Relaxed crystal structures

SrPb2Bi2 (Cmcm), relaxed in r2SCAN+rVV10:
{"group": "Cmcm", "cell": {"a": 4.804, "b": 28.266, "c": 4.788}, "sites": [["Sr", "4c", 0, 0.1583, 0.25], ["Pb", "4c", 0, 0.5503, 0.25], ["Pb", "4c", 0, 0.9545, 0.25], ["Bi", "4c", 0, 0.3716, 0.25], ["Bi", "4c", 0, 0.7493, 0.25]]}

CsTi3GaBi4 (P6/mmm), relaxed in r2SCAN+rVV10:
{"group": "P6/mmm", "cell": {"a": 5.663, "c": 9.617}, "sites": [["Cs", "1a", 0, 0, 0], ["Ga", "1b", 0, 0, 0.5], ["Ti", "3g", 0.5, 0, 0.5], ["Bi", "4h", "1/3", "2/3", 0.2453]]}

CsTi9AlSn2Bi4 (P-6m2), relaxed in r2SCAN+rVV10:
{"group": "P-6m2", "cell": {"a": 5.786, "c": 14.106}, "sites": [["Cs", "1a", 0, 0, 0], ["Bi", "2h", "1/3", "2/3", 0.1617], ["Bi", "2i", "2/3", "1/3", 0.1609], ["Sn", "2g", 0, 0, 0.3264], ["Ti", "6n", 0.4965, 0.5035, 0.3369], ["Al", "1d", "1/3", "2/3", 0.5], ["Ti", "3k", 0.8335, 0.1665, 0.5]]}

CsTi6SnBi3 (C2/m), relaxed in r2SCAN+rVV10:
{"group": "C2/m", "cell": {"a": 10.073, "b": 6.097, "c": 17.401, "beta": 96.26}, "sites": [["Cs", "4i", 0.2351, 0, 0.4328], ["Ti", "4i", 0.3124, 0, 0.7981], ["Ti", "4i", 0.3667, 0, 0.0683], ["Ti", "8j", 0.0562, 0.2441, 0.7934], ["Ti", "8j", 0.1005, 0.2499, 0.067], ["Sn", "4i", 0.153, 0, 0.9313], ["Bi", "4i", 0.1176, 0, 0.6587], ["Bi", "4i", 0.1985, 0, 0.2084], ["Bi", "4i", 0.4453, 0, 0.6573]]}

CsTi6SnBi3 (C2/m), no spin, relaxed in r2SCAN+rVV10:
{"group": "C2/m", "cell": {"a": 9.907, "b": 6.143, "c": 17.448, "beta": 96.13}, "sites": [["Cs", "4i", 0.2344, 0, 0.4334], ["Ti", "4i", 0.3207, 0, 0.7974], ["Ti", "4i", 0.3768, 0, 0.0681], ["Ti", "8j", 0.0575, 0.2389, 0.7949], ["Ti", "8j", 0.0992, 0.2335, 0.0661], ["Sn", "4i", 0.1601, 0, 0.931], ["Bi", "4i", 0.1201, 0, 0.6594], ["Bi", "4i", 0.2003, 0, 0.2091], ["Bi", "4i", 0.4437, 0, 0.6579]]}

CsTi7Bi3 (P-3m1), relaxed in r2SCAN+rVV10:
{"group": "P-3m1", "cell": {"a": 5.904, "c": 17.495}, "sites": [["Cs", "2d", "1/3", "2/3", 0.0672], ["Bi", "2c", 0, 0, 0.1643], ["Bi", "2d", "2/3", "1/3", 0.1641], ["Bi", "2d", "1/3", "2/3", 0.2919], ["Ti", "6i", 0.8283, 0.1717, 0.3022], ["Ti", "2d", "2/3", "1/3", 0.4381], ["Ti", "6i", 0.1646, 0.8354, 0.4348]]}

CsTi11Bi3 (P-3m1), relaxed in r2SCAN+rVV10:
{"group": "P-3m1", "cell": {"a": 5.895, "c": 22.1}, "sites": [["Cs", "2d", "1/3", "2/3", 0.0532], ["Bi", "2c", 0, 0, 0.1302], ["Bi", "2d", "2/3", "1/3", 0.13], ["Bi", "2d", "1/3", "2/3", 0.2314], ["Ti", "6i", 0.8284, 0.1716, 0.2396], ["Ti", "2d", "2/3", "1/3", 0.3449], ["Ti", "6i", 0.1652, 0.8348, 0.3448], ["Ti", "2d", "1/3", "2/3", 0.4464], ["Ti", "6i", 0.8338, 0.1662, 0.4474]]}

CsHf11Bi3 (P-3m1), relaxed in r2SCAN+rVV10:
{"group": "P-3m1", "cell": {"a": 6.322, "c": 22.929}, "sites": [["Cs", "2d", "1/3", "2/3", 0.0564], ["Bi", "2c", 0, 0, 0.1169], ["Bi", "2d", "2/3", "1/3", 0.1175], ["Bi", "2d", "1/3", "2/3", 0.2208], ["Hf", "6i", 0.8301, 0.1699, 0.2251], ["Hf", "2d", "2/3", "1/3", 0.3355], ["Hf", "6i", 0.1661, 0.8339, 0.3355], ["Hf", "2d", "1/3", "2/3", 0.4432], ["Hf", "6i", 0.8339, 0.1661, 0.4443]]}

CsHf11Bi3 (P-3m1), relaxed in r2SCAN:
{"group": "P-3m1", "cell": {"a": 6.355, "c": 23.195}, "sites": [["Cs", "2d", "1/3", "2/3", 0.0584], ["Bi", "2c", 0, 0, 0.1207], ["Bi", "2d", "2/3", "1/3", 0.1207], ["Bi", "2d", "1/3", "2/3", 0.2233], ["Hf", "6i", 0.8298, 0.1702, 0.2275], ["Hf", "2d", "2/3", "1/3", 0.3369], ["Hf", "6i", 0.1661, 0.8339, 0.3369], ["Hf", "2d", "1/3", "2/3", 0.4437], ["Hf", "6i", 0.8339, 0.1661, 0.4448]]}

CsHf11Bi3 (C2/m), relaxed in r2SCAN+rVV10:
{"group": "C2/m", "cell": {"a": 10.948, "b": 6.334, "c": 22.696, "beta": 94.7}, "sites": [["Cs", "4i", 0.7429, 0, 0.4474], ["Bi", "4i", 0.0657, 0, 0.3875], ["Bi", "4i", 0.3994, 0, 0.388], ["Bi", "4i", 0.7147, 0, 0.2824], ["Hf", "4i", 0.2174, 0, 0.2782], ["Hf", "8j", 0.9623, 0.2555, 0.2784], ["Hf", "4i", 0.3617, 0, 0.1665], ["Hf", "4i", 0.8626, 0, 0.1666], ["Hf", "8j", 0.6116, 0.2509, 0.1665], ["Hf", "4i", 0.6765, 0, 0.0573], ["Hf", "4i", 0.1755, 0, 0.0561], ["Hf", "8j", 0.9264, 0.2491, 0.0562]]}
